Relaxed structures from a DFT study of Ru substituting for Al at the Σ3 (112)[1-10] symmetric tilt grain boundary in CsCl-type RuAl

They can include metastable forms and reference structures, such as a clean host or a free molecule. Learned potentials proposed many of the starting structures, and made any amorphous part.

A slab (Al87Ru89, net moment 7.8 μB), relaxed in r2SCAN with the first 24 atoms held:
176
Lattice="8.4373 5.1668 0 -8.4373 5.1668 0 0 0 38.54" pbc="T T F"
Al -1.054 2.571 17.3
Al 3.165 2.571 17.3
Al -1.054 7.738 17.3
Al 3.165 7.738 17.3
Ru -5.272 5.135 17.399
Ru -1.054 5.135 17.399
Ru 3.165 5.136 17.399
Ru 7.383 5.135 17.399
Al 1.055 0.956 18.665
Ru -3.163 3.521 18.657
Ru 1.055 3.522 18.657
Ru 5.274 3.521 18.657
Al -3.163 6.123 18.665
Al 1.055 6.123 18.665
Al 5.274 6.123 18.665
Ru 1.055 8.688 18.657
Ru -5.272 5.139 19.915
Ru -1.054 5.139 19.915
Ru 3.165 5.139 19.915
Ru 7.383 5.139 19.915
Al -1.054 2.576 20.02
Al 3.165 2.576 20.02
Al -1.054 7.743 20.02
Al 3.165 7.743 20.02
Al -3.183 2.513 6.522
Al 1.073 2.513 6.523
Ru -7.425 5.089 6.544
Ru -3.109 5.125 6.55
Ru 5.32 5.091 6.54
Al -3.127 7.677 6.483
Al 1.014 7.676 6.48
Ru 1 5.126 6.55
Ru -5.301 3.508 7.546
Ru 3.189 3.508 7.548
Ru -1.056 6.166 7.459
Ru -1.055 3.489 7.585
Al -5.279 6.081 7.625
Al 3.175 6.079 7.623
Ru -1.055 8.705 7.581
Al -1.055 0.956 7.658
Ru 1.055 1.714 8.878
Al -3.193 4.281 8.882
Al 1.085 4.28 8.881
Al 5.255 4.304 8.91
Ru -3.188 6.892 8.88
Ru 1.08 6.891 8.877
Ru 5.273 6.882 8.878
Al 1.074 9.47 8.913
Al -1.054 2.601 10.041
Al 3.143 2.629 10.037
Ru -1.054 5.202 9.952
Al -1.053 7.768 10.042
Al 3.187 7.796 10.038
Ru -5.265 5.204 10.066
Ru 3.156 5.204 10.066
Ru 7.383 5.167 10.067
Al 1.054 0.856 11.304
Ru -3.149 3.447 11.283
Ru 1.04 3.447 11.283
Ru 5.268 3.432 11.286
Al -3.148 6.019 11.295
Al 1.04 6.019 11.295
Al 5.276 6.024 11.304
Ru 1.061 8.598 11.286
Ru -1.054 1.729 12.482
Al -5.268 4.317 12.492
Al -1.055 4.32 12.486
Al 3.158 4.317 12.492
Ru -5.27 6.9 12.477
Ru -1.054 6.889 12.476
Ru 3.163 6.898 12.477
Al -1.054 9.479 12.501
Al -3.165 2.568 13.731
Al 1.057 2.568 13.731
Ru -7.382 5.157 13.729
Ru -3.163 5.159 13.726
Ru 1.052 5.159 13.726
Ru 5.271 5.156 13.728
Al -3.162 7.734 13.736
Al 1.054 7.734 13.736
Al -1.057 0.873 14.909
Ru -5.272 3.45 14.921
Ru -1.054 3.449 14.92
Ru 3.163 3.45 14.922
Al -5.275 6.042 14.907
Al -1.056 6.039 14.91
Al 3.162 6.042 14.907
Ru -1.054 8.614 14.922
Al -3.163 4.267 16.139
Al 1.053 4.267 16.139
Al 5.273 4.266 16.141
Al 1.055 9.433 16.141
Ru 1.053 1.681 16.205
Ru -3.166 6.846 16.206
Ru 1.054 6.846 16.207
Ru 5.272 6.847 16.205
Ru 1.054 1.69 21.119
Ru -3.165 6.857 21.119
Ru 1.054 6.857 21.119
Ru 5.273 6.857 21.119
Al -3.164 4.277 21.177
Al 1.054 4.277 21.177
Al 5.273 4.277 21.177
Al 1.054 9.444 21.177
Al -1.056 0.878 22.4
Ru -5.273 3.458 22.395
Ru -1.055 3.458 22.395
Ru 3.164 3.458 22.395
Al -5.275 6.045 22.4
Al -1.056 6.045 22.4
Al 3.162 6.045 22.4
Ru -1.055 8.625 22.395
Al -3.164 2.585 23.592
Al 1.055 2.585 23.592
Ru -7.383 5.173 23.595
Ru -3.164 5.173 23.595
Ru 1.055 5.173 23.595
Ru 5.273 5.173 23.595
Al -3.163 7.752 23.592
Al 1.055 7.752 23.592
Ru -1.054 1.736 24.824
Al -5.273 4.32 24.824
Al -1.054 4.319 24.824
Al 3.164 4.319 24.824
Ru -5.272 6.903 24.823
Ru -1.054 6.903 24.823
Ru 3.165 6.903 24.823
Al -1.054 9.486 24.823
Al 1.056 0.862 26.032
Ru -3.163 3.445 26.049
Ru 1.056 3.445 26.049
Ru 5.274 3.445 26.049
Al -3.163 6.029 26.032
Al 1.056 6.029 26.032
Al 5.275 6.029 26.032
Ru 1.056 8.612 26.049
Al -1.053 2.591 27.25
Al 3.166 2.591 27.25
Ru -5.272 5.169 27.255
Ru -1.053 5.169 27.254
Ru 3.165 5.169 27.255
Ru 7.384 5.168 27.254
Al -1.053 7.757 27.25
Al 3.166 7.758 27.25
Ru 1.056 1.744 28.466
Al -3.162 4.34 28.51
Al 1.057 4.34 28.51
Al 5.276 4.34 28.51
Ru -3.163 6.911 28.466
Ru 1.056 6.911 28.466
Ru 5.274 6.911 28.466
Al 1.057 9.507 28.51
Al -1.054 0.861 29.638
Al -5.272 6.029 29.638
Al -1.054 6.028 29.638
Al 3.165 6.029 29.638
Ru -5.272 3.456 29.676
Ru -1.053 3.455 29.677
Ru 3.165 3.456 29.677
Ru -1.053 8.622 29.677
Al -3.163 2.677 30.885
Al 1.057 2.677 30.885
Al -3.163 7.844 30.885
Al 1.057 7.844 30.885
Ru -7.383 5.279 31.016
Ru -3.164 5.279 31.016
Ru 1.054 5.279 31.016
Ru 5.273 5.279 31.016
Ru -1.053 1.646 32.009
Al -5.274 4.208 32.041
Al -1.056 4.207 32.041
Al 3.163 4.208 32.041
Ru -5.272 6.813 32.009
Ru -1.053 6.812 32.009
Ru 3.166 6.813 32.01
Al -1.055 9.374 32.041

A slab (Al87Ru89, net moment 6.6 μB), relaxed in r2SCAN with the first 24 atoms held:
176
Lattice="8.4373 5.1668 0 -8.4373 5.1668 0 0 0 38.54" pbc="T T F"
Al -1.054 2.571 17.3
Al 3.165 2.571 17.3
Al -1.054 7.738 17.3
Al 3.165 7.738 17.3
Ru -5.272 5.135 17.399
Ru -1.054 5.135 17.399
Ru 3.165 5.136 17.399
Ru 7.383 5.135 17.399
Al 1.055 0.956 18.665
Ru -3.163 3.521 18.657
Ru 1.055 3.522 18.657
Ru 5.274 3.521 18.657
Al -3.163 6.123 18.665
Al 1.055 6.123 18.665
Al 5.274 6.123 18.665
Ru 1.055 8.688 18.657
Ru -5.272 5.139 19.915
Ru -1.054 5.139 19.915
Ru 3.165 5.139 19.915
Ru 7.383 5.139 19.915
Al -1.054 2.576 20.02
Al 3.165 2.576 20.02
Al -1.054 7.743 20.02
Al 3.165 7.743 20.02
Al -3.165 2.477 6.499
Al 1.054 2.477 6.499
Ru -7.38 5.082 6.529
Ru -3.161 5.082 6.529
Ru 1.057 5.082 6.529
Ru 5.276 5.082 6.529
Al -3.165 7.644 6.499
Al 1.054 7.644 6.499
Ru -5.274 3.548 7.521
Ru -1.055 3.548 7.521
Ru 3.164 3.548 7.521
Ru -1.055 8.715 7.521
Al -1.052 0.948 7.648
Al -5.271 6.115 7.648
Al -1.052 6.115 7.648
Al 3.166 6.115 7.648
Ru 1.056 1.722 8.864
Al -3.163 4.295 8.901
Al 1.055 4.295 8.901
Al 5.274 4.294 8.901
Ru -3.162 6.888 8.864
Ru 1.056 6.889 8.864
Ru 5.275 6.888 8.864
Al 1.055 9.461 8.901
Al -1.053 2.615 10.022
Al 3.166 2.615 10.022
Al -1.053 7.782 10.022
Al 3.166 7.782 10.022
Ru -5.272 5.185 10.065
Ru -1.054 5.185 10.065
Ru 3.165 5.185 10.065
Ru 7.383 5.185 10.065
Al 1.056 0.852 11.297
Ru -3.163 3.432 11.286
Ru 1.055 3.433 11.286
Ru 5.274 3.433 11.286
Al -3.163 6.019 11.297
Al 1.056 6.019 11.297
Al 5.274 6.019 11.297
Ru 1.055 8.599 11.286
Ru -1.054 1.729 12.478
Al -5.273 4.315 12.492
Al -1.054 4.315 12.492
Al 3.164 4.315 12.492
Ru -5.272 6.896 12.478
Ru -1.054 6.896 12.478
Ru 3.165 6.896 12.478
Al -1.054 9.482 12.493
Al -3.163 2.566 13.734
Al 1.056 2.566 13.734
Ru -7.383 5.157 13.729
Ru -3.164 5.157 13.729
Ru 1.054 5.157 13.729
Ru 5.273 5.157 13.729
Al -3.163 7.733 13.734
Al 1.056 7.733 13.734
Al -1.056 0.875 14.909
Ru -1.054 3.45 14.921
Ru -5.273 3.45 14.921
Ru 3.164 3.45 14.921
Al -5.275 6.041 14.909
Al -1.056 6.041 14.909
Al 3.162 6.041 14.908
Ru -1.054 8.617 14.921
Al -3.164 4.267 16.141
Al 1.054 4.267 16.141
Al 5.273 4.267 16.141
Al 1.054 9.434 16.141
Ru 1.054 1.681 16.205
Ru -3.165 6.847 16.205
Ru 1.054 6.847 16.205
Ru 5.272 6.847 16.205
Ru 1.054 1.689 21.119
Ru -3.166 6.857 21.119
Ru 1.055 6.857 21.119
Ru 5.273 6.856 21.119
Al -3.164 4.277 21.177
Al 1.054 4.277 21.177
Al 5.273 4.277 21.178
Al 1.054 9.444 21.177
Al -1.057 0.878 22.405
Ru -5.272 3.458 22.395
Ru -1.054 3.455 22.393
Ru 3.162 3.458 22.395
Al -5.275 6.044 22.402
Al -1.056 6.04 22.392
Al 3.163 6.044 22.401
Ru -1.055 8.625 22.396
Al -3.16 2.583 23.595
Al 1.053 2.583 23.595
Ru -7.383 5.171 23.596
Ru -3.165 5.172 23.594
Ru 1.055 5.172 23.594
Ru 5.273 5.172 23.597
Al -3.167 7.75 23.59
Al 1.058 7.751 23.59
Ru -1.053 1.729 24.831
Al -5.268 4.32 24.824
Al -1.054 4.31 24.817
Al 3.16 4.32 24.824
Ru -5.275 6.902 24.827
Ru -1.054 6.897 24.806
Ru 3.168 6.903 24.826
Al -1.054 9.485 24.831
Al 1.051 0.861 26.041
Ru 5.269 3.447 26.043
Al -3.161 6.032 26.032
Al 1.055 6.033 26.033
Al 5.281 6.026 26.042
Ru 1.062 8.615 26.043
Ru -3.163 3.442 26.054
Ru 1.056 3.444 26.053
Ru -1.053 5.159 27.238
Al -1.053 7.739 27.198
Al -1.052 2.58 27.257
Al 3.169 2.594 27.257
Ru 7.385 5.148 27.286
Ru -5.264 5.177 27.252
Ru 3.158 5.177 27.252
Al 3.162 7.76 27.257
Ru 1.055 1.743 28.482
Al 5.256 4.344 28.499
Al -3.16 4.352 28.511
Al 1.054 4.352 28.511
Ru -3.138 6.937 28.478
Ru 1.032 6.938 28.478
Ru 5.276 6.91 28.482
Al 1.076 9.511 28.499
Al -5.252 6.041 29.62
Al -1.053 6.01 29.593
Al 3.147 6.041 29.62
Al -1.053 0.895 29.658
Ru -5.258 3.467 29.678
Ru -1.053 3.472 29.682
Ru 3.151 3.467 29.678
Ru -1.053 8.622 29.7
Al -3.131 2.682 30.888
Al 1.026 2.682 30.889
Al -3.232 7.846 30.934
Al 1.125 7.846 30.936
Ru -7.395 5.261 31.046
Ru -3.147 5.306 31.038
Ru 1.04 5.308 31.037
Ru 5.288 5.26 31.047
Ru -1.053 1.63 32.041
Al 3.118 4.156 32.05
Ru -5.348 6.746 31.993
Ru 3.245 6.745 31.992
Ru -1.055 6.819 31.957
Ru -1.052 9.307 32.031
Al -5.226 4.156 32.051
Al -1.053 4.192 32.068

A slab (Al87Ru89, net moment 10.8 μB), relaxed in r2SCAN with the first 24 atoms held:
176
Lattice="8.4373 5.1668 0 -8.4373 5.1668 0 0 0 38.54" pbc="T T F"
Al -1.054 2.571 17.3
Al 3.165 2.571 17.3
Al -1.054 7.738 17.3
Al 3.165 7.738 17.3
Ru -5.272 5.135 17.399
Ru -1.054 5.135 17.399
Ru 3.165 5.136 17.399
Ru 7.383 5.135 17.399
Al 1.055 0.956 18.665
Ru -3.163 3.521 18.657
Ru 1.055 3.522 18.657
Ru 5.274 3.521 18.657
Al -3.163 6.123 18.665
Al 1.055 6.123 18.665
Al 5.274 6.123 18.665
Ru 1.055 8.688 18.657
Ru -5.272 5.139 19.915
Ru -1.054 5.139 19.915
Ru 3.165 5.139 19.915
Ru 7.383 5.139 19.915
Al -1.054 2.576 20.02
Al 3.165 2.576 20.02
Al -1.054 7.743 20.02
Al 3.165 7.743 20.02
Al -3.165 2.478 6.499
Al 1.054 2.477 6.499
Ru -7.38 5.082 6.529
Ru -3.161 5.083 6.529
Ru 1.057 5.082 6.529
Ru 5.276 5.082 6.529
Al -3.165 7.644 6.499
Al 1.054 7.644 6.499
Ru -5.274 3.549 7.521
Ru -1.055 3.549 7.521
Ru 3.163 3.549 7.521
Ru -1.055 8.716 7.521
Al -1.052 0.949 7.648
Al -5.271 6.116 7.648
Al -1.052 6.115 7.648
Al 3.166 6.115 7.648
Ru 1.056 1.722 8.864
Al -3.163 4.295 8.901
Al 1.055 4.295 8.901
Al 5.274 4.295 8.901
Ru -3.162 6.889 8.864
Ru 1.056 6.889 8.864
Ru 5.275 6.889 8.864
Al 1.055 9.462 8.901
Al -1.053 2.616 10.022
Al 3.166 2.616 10.022
Al -1.053 7.783 10.022
Al 3.166 7.783 10.022
Ru -5.272 5.186 10.065
Ru -1.054 5.186 10.065
Ru 3.165 5.186 10.065
Ru 7.383 5.186 10.065
Al 1.056 0.853 11.297
Ru -3.163 3.433 11.286
Ru 1.055 3.433 11.286
Ru 5.274 3.433 11.286
Al -3.163 6.019 11.297
Al 1.056 6.019 11.297
Al 5.275 6.019 11.297
Ru 1.055 8.6 11.286
Ru -1.053 1.73 12.478
Al -5.273 4.315 12.492
Al -1.054 4.315 12.492
Al 3.164 4.315 12.492
Ru -5.272 6.897 12.478
Ru -1.054 6.897 12.478
Ru 3.165 6.897 12.478
Al -1.054 9.482 12.492
Al -3.163 2.567 13.734
Al 1.056 2.567 13.734
Ru -7.383 5.158 13.729
Ru -3.164 5.157 13.729
Ru 1.054 5.157 13.729
Ru 5.273 5.157 13.729
Al -3.163 7.734 13.734
Al 1.056 7.734 13.734
Al -1.056 0.875 14.908
Ru -5.273 3.45 14.921
Ru -1.054 3.45 14.921
Ru 3.165 3.45 14.921
Al -5.275 6.042 14.909
Al -1.056 6.042 14.908
Al 3.162 6.042 14.908
Ru -1.054 8.617 14.921
Al -3.164 4.267 16.141
Al 1.054 4.268 16.141
Al 5.273 4.267 16.141
Al 1.055 9.434 16.141
Ru 1.054 1.681 16.205
Ru -3.165 6.847 16.204
Ru 1.054 6.848 16.205
Ru 5.272 6.848 16.204
Ru 1.053 1.69 21.118
Ru -3.165 6.856 21.119
Ru 1.054 6.856 21.118
Ru 5.273 6.856 21.118
Al -3.165 4.276 21.178
Al 1.055 4.277 21.178
Al 5.273 4.276 21.177
Al 1.055 9.443 21.177
Al -1.056 0.875 22.404
Ru -5.274 3.457 22.395
Ru -1.055 3.454 22.391
Ru 3.165 3.457 22.396
Al -5.276 6.044 22.4
Al -1.056 6.042 22.403
Al 3.163 6.044 22.4
Ru -1.054 8.621 22.395
Al -3.164 2.582 23.592
Al 1.056 2.583 23.592
Ru -7.381 5.17 23.595
Ru -3.166 5.171 23.595
Ru 1.056 5.171 23.595
Ru 5.271 5.169 23.595
Al -3.159 7.749 23.595
Al 1.052 7.75 23.595
Ru -1.053 1.733 24.826
Al -5.272 4.316 24.827
Al -1.054 4.315 24.808
Al 3.163 4.317 24.827
Ru -5.27 6.902 24.823
Ru -1.053 6.891 24.832
Ru 3.163 6.901 24.822
Al -1.054 9.48 24.819
Al 1.06 0.863 26.03
Ru 1.044 3.45 26.049
Ru -3.151 3.451 26.048
Al -3.162 6.028 26.035
Al 1.056 6.027 26.035
Al 5.271 6.031 26.029
Ru 5.273 3.441 26.053
Ru 1.057 8.606 26.055
Al 3.152 2.6 27.243
Ru 7.384 5.171 27.241
Al 3.18 7.767 27.242
Al -1.054 2.595 27.259
Ru -5.27 5.18 27.253
Ru -1.053 5.165 27.275
Ru 3.164 5.18 27.254
Al -1.053 7.754 27.251
Ru 1.048 1.751 28.468
Al -3.172 4.327 28.514
Al 1.067 4.329 28.515
Al 5.278 4.34 28.495
Ru -3.15 6.901 28.482
Ru 1.042 6.902 28.482
Ru 5.281 6.916 28.468
Al 1.054 9.508 28.494
Al -1.054 0.847 29.614
Al -5.295 6.03 29.627
Al 3.187 6.03 29.629
Ru -1.054 3.426 29.731
Ru 3.2 3.45 29.676
Ru -5.306 3.451 29.674
Ru -1.052 8.639 29.664
Ru -1.054 6.019 29.758
Al -3.244 2.657 30.897
Al 1.137 2.657 30.899
Al -3.116 7.832 30.906
Al 1.013 7.831 30.905
Ru -3.242 5.237 31.002
Ru 1.133 5.239 31.004
Ru -7.399 5.275 30.99
Ru 5.288 5.274 30.99
Ru -1.055 1.738 31.954
Ru -5.195 6.756 32.012
Ru 3.091 6.756 32.015
Al -1.055 9.469 32.023
Al -5.367 4.159 32.062
Al 3.256 4.159 32.064
Al -1.054 4.339 32.068
Ru -1.05 6.921 32.118
